Crystal record: SrPdAu4 (P-6m2)

SrPdAu4 was derived from SrPdAg4 (P-6m2; itself a constructed crystal) by replacing Ag by Au.

We optimised the atoms and lattice with plane-wave r2SCAN in our DFT code, keeping the symmetry. For comparison we relaxed it with the hybrid HSE06 (our DFT code).

Computing times, on virtual CPUs of a shared AMD EPYC server
Method | k-points | One run
r2SCAN (our DFT code) | 8×8×9 | 73 s on 1 CPU
SCAN+rVV10 (VASP) | 8×8×9 | not given
r2SCAN+SOC (our DFT code) | 8×8×9 | 70 s on 2 CPUs
HSE06 (our DFT code) | 7×7×7 | 57 s on 6 CPUs
HISS+SOC (our DFT code) | 7×7×7 | 3.2 min on 16 CPUs
One run is the wall time to compute the 6-atom cell from scratch, at fixed geometry with those k-points, plus any analysis of its bands, orbitals and charges, which differs between methods.

The plasma energy is the unscreened one, from the bands' slopes on the Fermi surface, which was sampled on a fine grid of its own, and not on the k-mesh. It is not the plasmon's energy, which is shifted by transitions between bands. Among metals that have been measured, Drude fits to optical data mostly come within 10% of such values for simple and noble metals. They are up to about 40% lower for transition metals and their compounds, and lower still for strongly correlated ones. The mean over directions is a root mean square. Spin-orbit coupling can matter with Au: in tests on metals with 5d elements, it lowered the plasma energy by 5% typically and 17% at most. The resistivity is only the part that phonons cause in a perfect, ordered crystal, by the Boltzmann equation with harmonic phonons and no thermal expansion. In tests, half of 74 compounds measured 1.1 to 2 times r2SCAN's value, or 1.2 to 2.1 times PBEsol's, in part from their defects. A quarter measured more, carbides often several times as much, and a few about a third less than was computed. Spin-orbit coupling is left out, and can matter with Au: in tests with Ta, W, Re, Ir and Pt, leaving it out put the resistivity 4 to 36% low. The mean over directions is the inverse of the mean conductivity, and is near a polycrystal's value. HSE06 tends to make a metal's bands too wide and its moments too large, so a GGA is often nearer to measurement.

data_SrPdAu4
_symmetry_space_group_name_H-M 'P-6m2'
_symmetry_Int_Tables_number 187
_cell_length_a 5.611
_cell_length_b 5.611
_cell_length_c 4.555
_cell_angle_alpha 90
_cell_angle_beta 90
_cell_angle_gamma 120
loop_
_atom_site_label
_atom_site_fract_x
_atom_site_fract_y
_atom_site_fract_z
Sr1 0 0 0
Pd1 0.3333 0.6667 0
Au1 0.6667 0.3333 0
Au2 0.0026 0.5013 0.5

At 0 K, r2SCAN finds no imaginary vibration in a supercell of 72 atoms.

Formation energy (eV/atom): r2SCAN gives −0.536, HSE06 gives −0.524
Volume per atom (Å³): r2SCAN gives 20.70, HSE06 gives 20.87
Resistivity from phonons at 300 K (mean over directions), in μΩ cm: r2SCAN gives 13.2
Drude plasma energy (mean over directions), in eV: r2SCAN gives 4.99

It has no band gap in r2SCAN. It has none in HSE06 or HISS+SOC either.